Relaxed structures: amorphous Si63Al37 oxynitride with 37% N

A learned potential made each cell by melting and quenching, and DFT then relaxed it at 0 K.

A cell of the glass, with its volume free (Al14N22O38Si25), relaxed in r2SCAN+rVV10:
99
Lattice="10.4894 0 0 0 10.4894 0 0 0 10.4894" pbc="T T T"
O 4.06 10.08 0.136
O 5.54 7.062 0.3
O 1.358 9.963 0.251
O 9.499 9.97 0.309
Si 7.873 10.227 0.381
Si 1.932 3.434 0.541
O 0.431 2.791 0.76
O 4.928 4.537 0.806
O 7.289 8.796 0.935
Si 9.446 5.519 1.106
O 9.553 7.144 1.111
Si 3.404 5.137 1.238
O 4.83 1.78 1.377
O 7.539 0.818 1.532
Al 6.074 5.737 1.493
Si 4.216 0.344 1.617
Al 5.673 8.378 1.613
Al 0.268 10.181 1.661
N 7.825 5.418 1.804
N 2.74 3.765 1.995
Al 8.132 7.518 2.096
O 3.708 6.45 2.15
O 2.721 0.271 2.318
N 10.404 4.795 2.298
O 9.989 1.174 2.35
O 5.114 9.779 2.405
Si 10.278 3.066 2.474
Si 8.35 1.311 2.831
N 6.279 7.15 2.824
N 8.559 2.975 2.921
Si 7.864 4.472 3.245
N 0.714 9.375 3.265
O 8.713 8.508 3.381
Si 2.323 9.801 3.605
Si 2.398 3.836 3.666
Si 3.218 6.685 3.79
N 0.882 2.976 3.853
N 6.239 4.599 3.903
N 2.076 5.52 3.989
O 8.005 0.475 4.131
Al 0.25 5.257 4.132
N 3.146 8.352 4.067
Si 6.023 6.314 4.283
Si 9.984 8.783 4.293
O 8.79 5.322 4.355
O 5.969 1.937 4.604
N 3.586 3.071 4.607
Si 5.303 3.393 4.831
O 4.495 6.357 4.789
N 2.993 0.115 4.976
N 10.055 7.507 5.494
Si 0.415 2.894 5.57
O 6.939 6.86 5.604
Si 3.623 9.115 5.561
O 9.815 9.94 5.629
Al 8.604 0.835 5.709
Si 3.04 1.708 5.659
O 9.442 2.285 5.812
Al 5.693 0.783 5.9
N 0.383 4.561 5.866
Al 8.706 6.223 5.875
O 5.303 9.394 5.894
N 1.584 2.03 6.425
O 5.498 3.909 6.41
Al 6.541 8.279 6.726
O 7.209 0.937 6.85
N 4.3 1.562 6.796
O 2.864 8.361 6.764
Si 9.739 8.65 6.765
O 8.167 8.717 7.111
Si 0.305 5.072 7.446
Si 4.685 3.038 7.572
N 9.115 5.607 7.565
O 3.256 3.83 7.944
N 1.597 6.167 7.927
Si 1.811 7.884 7.948
N 0.318 8.794 8.054
O 5.867 7.921 8.244
Al 1.667 1.982 8.262
O 0.677 3.714 8.434
Al 7.094 1.761 8.508
O 2.283 0.295 8.589
O 8.281 3.12 8.626
Si 2.833 5.246 8.706
O 4.251 6.006 8.735
Si 8.282 4.862 8.849
O 0.001 1.397 8.999
N 5.564 2.666 8.955
O 6.826 5.544 9.123
Si 5.638 6.665 9.172
O 2.672 8.276 9.299
Al 0.159 10.164 9.344
O 7.428 0.345 9.477
Al 9.91 3.024 9.558
Si 2.72 9.82 9.789
O 2.776 2.405 10.076
N 9.338 4.693 10.149
N 2.394 4.989 10.36
Al 4.638 2.78 10.483

A cell of the glass, with its volume free (Al15N23O38Si25), relaxed in r2SCAN+rVV10:
101
Lattice="10.4995 0 0 0 10.4995 0 0 0 10.4995" pbc="T T T"
Si 3.461 5.462 0.002
O 7.429 5.088 0.055
O 0.032 6.823 0.126
N 1.02 1.861 0.202
N 9.91 3.842 0.182
N 2.342 4.181 0.16
Si 8.468 0.116 0.399
Si 6.054 4.202 0.387
Al 8.8 6.722 0.363
Si 3.125 8.79 0.527
O 5.735 0.501 0.672
Al 2.765 2.473 0.85
N 1.749 9.796 0.867
Si 10.126 2.47 1.104
N 4.776 5.09 1.08
O 8.867 1.473 1.2
O 6.383 2.95 1.352
O 8.108 9.545 1.502
O 4.122 8.638 1.745
Si 5.536 1.601 1.817
O 8.536 7.149 2.112
N 3.891 2.003 2.213
O 0.53 2.737 2.389
Si 1.346 9.728 2.585
Si 4.813 5.37 2.822
Si 8.769 8.754 2.789
O 5.794 6.662 2.994
O 3.38 6.022 3.15
N 10.307 9.32 3.116
O 6.226 1.136 3.225
Al 3.765 7.742 3.191
O 2.053 8.405 3.325
N 1.927 0.567 3.63
Al 7.409 6.758 3.587
Si 3.206 1.74 3.707
O 5.392 4.221 3.823
O 0.05 4.799 3.77
Si 0.581 3.311 3.869
N 7.77 8.451 4.148
O 2.264 3.169 4.189
N 7.984 5.347 4.607
Al 0.714 8.331 4.639
N 10.244 2.112 4.747
O 4.359 8.408 4.674
Si 5.986 1.209 4.819
Si 9.631 5.556 4.915
O 8.598 0.178 5.015
Si 0.953 0.849 5.036
Al 6.692 4.152 5.024
O 10.112 7.068 4.966
N 4.299 1.709 5.115
Si 7.646 9.453 5.504
N 7.213 2.324 5.576
O 6.176 10.266 5.552
Si 8.882 1.619 5.668
O 0.601 9.895 5.737
Al 2.949 3.228 5.972
O 1.936 7.966 5.999
Si 3.544 8.314 6.006
O 10.239 4.728 6.199
N 1.869 1.661 6.261
O 2.903 4.918 6.288
O 5.903 4.212 6.688
Al 3.771 0.984 6.848
O 3.347 9.751 6.848
N 4.086 7.177 7.138
N 9.577 1.298 7.218
N 8.081 9.092 7.174
Al 1.528 9.439 7.303
Al 6.618 2.645 7.417
Al 5.49 5.687 7.544
Si 0.718 1.766 7.598
O 3.582 2.809 7.621
Si 2.957 5.88 7.568
O 6.921 6.586 7.611
Si 0.138 4.917 7.733
N 5.376 1.19 8.069
Al 8.834 10.442 8.223
N 0.742 3.365 8.257
N 1.404 5.967 8.262
Si 7.382 7.967 8.275
N 1.414 0.457 8.454
O 7.838 2.955 8.545
O 9.339 5.395 8.54
O 1.058 8.504 8.718
O 5.932 8.623 8.845
Si 4.465 2.384 8.919
N 4.166 5.662 8.901
Al 4.328 7.766 8.922
O 7.562 0.146 9.53
O 5.476 3.537 9.48
Al 8.574 4.155 9.474
Si 1.16 7.119 9.54
Al 5.667 10.364 9.51
O 8.207 7.791 9.642
O 3.906 9.38 9.696
Si 0.945 3.537 9.935
O 9.844 10.324 9.941
Si 1.007 0.236 10.069
O 3.61 1.717 10.052
N 2.76 7.167 10.373

A cell of the glass, with its volume free (Al14N22O38Si25), relaxed in r2SCAN+rVV10:
99
Lattice="10.4159 0 0 0 10.4159 0 0 0 10.4159" pbc="T T T"
O 8.47 0.317 0.146
Al 3.699 5.648 0.158
N 2.772 9.601 0.172
O 1.85 2.352 0.412
Si 8.959 3.455 0.474
O 1.857 5.532 0.518
Si 5.533 1.244 0.742
N 7.839 4.557 1.029
Si 0.65 6.445 1.156
O 3.659 4.033 1.327
N 3.985 1.271 1.353
O 9.683 2.323 1.374
Si 9.282 0.754 1.47
O 0.113 10.141 1.517
N 6.712 1.842 1.616
Si 5.251 7.808 1.64
Si 2.939 2.592 1.689
O 4.112 6.532 1.692
Si 3.379 10.069 1.71
O 1.079 7.809 1.947
O 0.144 5.433 2.297
N 6.635 7.1 2.312
Si 7.157 5.339 2.383
N 4.552 9.096 2.461
Si 0.068 8.903 2.591
Al 4.202 5.087 2.763
O 9.06 8.156 2.804
O 8.558 0.563 2.875
O 5.818 4.585 2.877
O 2.456 10.399 3.026
Si 7.28 1.553 3.165
N 2.389 2.697 3.312
Si 7.777 7.427 3.56
N 8.199 5.748 3.679
O 7.681 3.011 3.837
Al 9.941 5.554 3.893
Al 3.77 9.103 4.145
O 0.237 9.554 4.064
N 3.175 5.228 4.237
O 6.577 0.656 4.279
Al 2.704 1.197 4.347
O 2.386 8.142 4.485
Si 2.234 3.889 4.577
O 9.976 1.683 4.726
O 4.069 0.285 4.962
N 0.485 4.363 5.081
N 7.511 8.125 5.15
Si 0.101 0.233 5.174
Si 7.141 3.705 5.224
Al 3.049 6.772 5.208
O 4.731 7.91 5.279
O 10.14 6.803 5.362
O 5.721 2.828 5.523
O 6.444 5.179 5.548
Al 5.568 0.947 5.597
Si 9.906 2.984 5.718
O 1.579 0.661 5.787
N 2.776 2.873 5.936
Al 9.079 8.068 6.119
Si 6.106 8.222 6.144
N 8.422 3.454 6.293
Si 0.451 5.717 6.441
O 9.752 9.832 6.361
Al 4.416 3.205 6.69
N 2.04 6.197 6.702
O 6.016 9.859 6.786
Si 1.752 1.953 7
Si 5.99 5.521 7.049
O 4.346 5.024 7.12
N 0.235 2.611 7.224
O 4.869 1.53 7.274
N 6.077 7.147 7.476
N 9.857 5.478 7.785
O 6.553 4.383 8.029
Si 3.002 5.774 8.001
N 9.19 8.152 7.992
Si 5.189 0.179 8.124
O 8.265 0.443 8.1
Al 9.273 3.645 8.055
Si 9.535 9.812 8.091
O 2.448 1.435 8.34
O 4.045 9.496 8.324
O 2.702 4.403 8.884
Si 9.311 6.703 8.891
O 0.352 10.332 8.945
N 3.349 6.937 9.158
Al 6.15 7.036 9.343
Si 7.698 1.196 9.432
N 8.097 2.869 9.449
O 7.788 6.28 9.408
N 5.979 0.809 9.543
Si 3.77 8.53 9.646
Al 1.801 0.537 9.711
Al 6.951 4.563 9.772
O 10.2 3.999 9.916
O 5.437 5.47 10.047
Al 1.496 3.971 10.089
O 10.146 6.873 10.296
N 5.326 8.272 10.396

A cell of the glass, with its volume free (Al15N23O38Si25), relaxed in r2SCAN+rVV10:
101
Lattice="10.3969 0 0 0 10.3969 0 0 0 10.3969" pbc="T T T"
N 9.384 5.175 0.029
Si 5.125 6.914 0.2
N 4.459 2.681 0.352
Si 3.382 4.156 0.401
O 6.886 1.532 0.463
Si 9.733 6.812 0.497
O 1.991 1.082 0.674
O 7.742 9.501 0.664
O 7.194 4.017 1.02
Si 6.151 2.808 1.088
N 10.293 2.906 1.137
N 0.969 7.008 1.072
Si 1.204 8.717 1.093
Al 3.653 1.205 1.315
O 4.668 10.189 1.334
Al 0.395 1.131 1.528
N 10.274 9.745 1.601
Al 8.817 4.17 1.668
O 4.664 7.457 1.67
O 8.827 7.42 1.766
N 2.575 4.351 1.897
O 2.488 9.043 1.983
Si 8.708 9.078 1.972
Si 1.622 5.877 2.192
Si 4.1 8.974 2.201
O 5.768 2.79 2.658
Al 1.139 3.406 2.762
N 0.172 5.071 2.763
O 3.472 1.58 3.002
O 2.755 6.418 3.196
O 0.61 1.693 3.259
O 5.078 5.147 3.347
N 8.111 4.468 3.511
N 7.945 9.383 3.472
Si 4.839 2.004 3.738
Al 4.539 6.947 3.699
O 6.544 6.908 3.674
O 4.401 8.699 3.749
Si 6.616 5.283 3.948
O 5.875 0.811 4.021
Al 3.43 4.655 3.971
Si 9.52 5.459 4.035
O 8.572 1.435 4.056
Si 7.348 0.29 4.365
O 1.886 3.791 4.388
O 9.297 6.968 4.397
Al 7.825 7.859 4.473
Si 10.216 1.079 4.589
O 4.347 3.186 4.816
O 0.334 9.966 4.803
Al 8.602 3.174 5.096
O 3.786 6.05 5.279
O 9.807 4.549 5.37
O 1.593 7.572 5.401
O 6.761 5.218 5.58
N 10.095 2.147 5.867
Al 0.946 3.72 5.929
Si 1.068 9.011 5.945
N 7.269 0.108 6.085
O 4.335 1.081 6.183
O 7.309 2.809 6.188
Si 2.504 6.504 6.248
N 7.303 7.801 6.21
Al 3.616 2.622 6.37
O 2.341 9.824 6.533
Si 7.034 6.269 6.814
N 1.769 5.145 6.884
Si 6.701 9.152 6.994
Si 7.262 1.498 7.08
O 10.393 8.761 7.097
N 4.965 9.004 7.066
Si 3.8 10.272 7.118
N 1.906 2.626 7.181
O 3.024 7.27 7.583
Al 10.217 1.888 7.738
O 8.327 5.742 7.696
N 5.61 6.281 7.804
N 4.206 3.666 7.992
Si 2.38 4.04 8.026
Si 4.533 7.642 7.977
O 8.475 1.294 8.189
O 6.122 1.464 8.284
N 9.79 3.496 8.639
N 7.173 9.332 8.634
O 0.39 0.513 8.748
N 3.568 0.55 8.687
Si 5.359 4.829 8.68
Al 10.392 9.069 8.761
Al 4.579 2.009 8.944
O 6.862 4.14 8.889
Si 8.486 4.615 8.858
Al 2 0.325 9.444
Al 7.299 0.575 9.495
N 9.326 7.872 9.641
O 4.435 7.96 9.576
N 1.964 4.075 9.718
Si 7.692 8.324 9.846
O 1.485 9.044 9.873
Si 0.243 3.838 10.086
N 4.587 5.31 10.21
O 6.745 7.078 10.374

A cell of the glass, with its volume free (Al15N23O40Si26), relaxed in r2SCAN+rVV10:
104
Lattice="10.5861 0 0 0 10.5861 0 0 0 10.5861" pbc="T T T"
O 5.946 0.485 0.041
O 5.216 5.41 0.178
O 3.217 10.038 0.195
N 10.375 3.795 0.347
O 10.27 8.538 0.436
Si 3.071 8.403 0.487
Si 4.616 1.325 0.577
O 5.461 2.801 0.66
O 4.548 7.897 0.711
N 7.965 1.961 1.014
Al 6.202 8.214 1.1
Si 9.559 2.527 1.208
O 10.327 6.321 1.318
O 10.355 1.14 1.508
O 3.701 4.183 1.648
Si 10.511 4.721 1.801
Si 4.931 5.369 1.778
N 2.235 7.87 1.9
Al 0.408 7.936 2.031
O 6.221 6.722 2.128
Al 6.744 2.687 2.168
O 6.475 9.567 2.153
N 4.455 1.01 2.385
O 6.295 4.442 2.366
N 9.593 3.532 2.608
O 1.336 4.966 2.588
Si 0.157 0.477 2.936
O 1.764 0.796 2.926
Si 2.794 4.438 2.949
O 8.691 6.067 3.049
N 10.471 9.382 3.017
Si 5.289 10.133 3.041
Si 7.148 5.755 3.084
Si 3.28 7.597 3.215
N 3.987 5.923 3.264
O 4.306 8.834 3.349
Si 3.067 1.433 3.62
O 7.392 2.63 3.83
Si 9.043 2.825 4.036
N 2.758 3.118 4.034
N 9.859 1.294 4.227
O 5.78 0.005 4.519
N 0.24 7.047 4.478
Si 10.216 8.666 4.515
N 6.819 5.683 4.712
Al 9.028 6.364 4.815
O 2.747 7.464 4.801
Al 5.017 5.625 4.952
N 8.617 8.238 4.973
N 3.219 0.678 5.152
N 9.121 3.999 5.263
Si 1.451 6.604 5.584
O 0.219 9.736 5.628
Si 4.676 0.054 5.723
Si 2.925 3.726 5.731
N 4.635 4.019 5.652
Al 7.322 4.192 5.731
Si 9.988 0.585 5.806
N 1.579 4.88 5.876
O 4.567 6.466 6.426
Si 8.228 9.019 6.357
O 4.545 9.215 6.4
N 8.481 0.092 6.526
Al 10.387 4.402 6.469
Al 3.546 7.877 6.509
O 0.454 1.487 6.65
Al 2.166 1.032 6.695
O 9.58 6.113 6.673
O 5.339 1.081 6.827
O 7.013 2.766 6.835
Al 5.093 2.847 6.952
N 3.016 2.646 7.14
N 1.859 7.422 7.056
N 7.179 5.159 7.406
Al 7.051 0.837 7.452
N 7.789 7.975 7.569
Si 8.321 6.365 7.746
Al 5.452 5.78 7.832
O 2.553 10.557 8.037
O 9.807 3.845 8.096
Al 7.934 3.547 8.348
O 6.47 9.986 8.337
N 4.835 3.897 8.638
O 5.43 7.347 8.622
Si 1.226 7.601 8.572
O 10.559 8.721 8.634
Si 3.23 3.136 8.808
Si 6.623 8.452 8.775
O 7.605 1.754 8.898
O 2.053 4.114 9.187
O 0.523 6.258 9.269
O 8.626 6.253 9.32
Al 0.381 4.408 9.36
Si 2.463 0.335 9.6
O 2.349 7.975 9.682
N 3.392 1.765 9.942
O 7.3 4.077 9.894
Si 10.23 9.764 9.9
O 0.863 0.232 9.952
O 8.789 10.456 10.022
Si 5.744 4.019 10.112
Si 7.54 0.922 10.337
Al 9.787 6.94 10.329
O 7.194 8.297 10.296

A cell of the glass, with its volume free (Al15N23O38Si25), relaxed in r2SCAN+rVV10:
101
Lattice="10.4902 0 0 0 10.4902 0 0 0 10.4902" pbc="T T T"
Al 5.379 0.701 0.027
N 6.722 7.101 0.041
Si 1.506 8.786 0.218
O 3.995 6.576 0.262
O 7.073 0.552 0.484
O 8.395 2.994 0.542
O 1.56 10.348 0.525
Si 8.408 1.386 0.665
O 1.795 2.219 0.844
Al 9.595 4.197 0.793
O 9.873 6.063 0.906
Al 2.615 3.793 1.047
O 4.047 0.367 1.139
Si 5.395 3.1 1.403
N 5.494 4.799 1.37
N 1.901 7.713 1.457
Si 7.096 7.775 1.581
Si 3.231 6.687 1.717
Si 2.854 1.21 1.787
O 9.166 0.782 1.969
O 3.813 2.795 1.971
O 8.437 8.59 2.019
O 5.917 8.736 2.11
N 2.255 5.219 2.2
Al 0.708 6.421 2.217
O 6.492 2.461 2.397
O 10.168 4.079 2.413
O 7.119 6.389 2.616
Si 5.587 5.554 2.926
Si 8.717 10.006 2.923
N 4.416 6.856 2.963
N 2.023 0.946 3.18
Si 5.262 8.282 3.548
N 7.392 0.16 3.786
Si 7.154 1.883 3.77
O 9.997 9.607 3.784
Si 9.578 3.9 3.906
O 0.458 6.712 3.938
O 8.571 2.633 4.077
O 5.518 4.474 4.093
Al 2.207 4.731 4.147
Al 1.106 10.155 4.126
O 8.703 5.163 4.328
N 4.706 9.723 4.291
Al 7.907 6.646 4.381
Al 1.759 2.134 4.499
O 3.132 3.249 4.647
N 2.133 8.757 4.635
N 6.392 7.609 4.667
N 0.615 3.705 4.801
Si 6.086 0.084 4.958
N 5.965 1.81 5.005
Si 1.446 7.305 5.152
Al 4.81 3.219 5.299
N 2.621 6.035 5.288
Si 3.524 9.254 5.441
O 1.055 0.887 5.516
O 8.403 7.478 5.971
O 4.215 7.959 6.189
Si 6.789 8.091 6.251
Si 3.824 6.403 6.403
N 6.476 9.756 6.43
Si 0.205 3.869 6.53
O 5.161 5.516 6.492
O 3.287 10.306 6.619
O 9.878 5.182 6.782
N 0.834 7.552 6.785
N 9.924 2.518 7.112
Al 9.63 6.844 7.099
Al 0.551 1.042 7.171
N 4.477 3.187 7.214
O 7.124 4.006 7.301
Al 8.154 2.651 7.377
O 1.585 4.026 7.587
Si 5.592 4.388 7.641
O 6.478 7.385 7.71
O 10.134 10.195 7.809
O 3.175 6.477 7.907
N 7.618 1.144 8.116
Si 1.83 7.347 8.142
Si 6.457 10.355 8.064
Al 3.035 2.88 8.212
Al 3.262 10.346 8.341
N 1.984 1.321 8.508
Si 8.826 0.055 8.665
N 8.888 6.833 8.811
N 7.673 9.326 8.918
N 4.988 10.446 8.901
Si 7.428 7.663 9.023
Si 1.332 4.668 9.122
O 5.529 5.074 9.116
O 2.259 8.729 9.099
N 1.034 6.308 9.27
O 2.766 4.057 9.726
O 9.598 0.908 9.982
O 0.22 3.871 9.972
Si 10.071 6.914 9.958
Al 0.961 1.231 10.089
O 5.324 2.476 10.431
O 10.433 8.448 10.352
Si 5.456 5.873 10.489
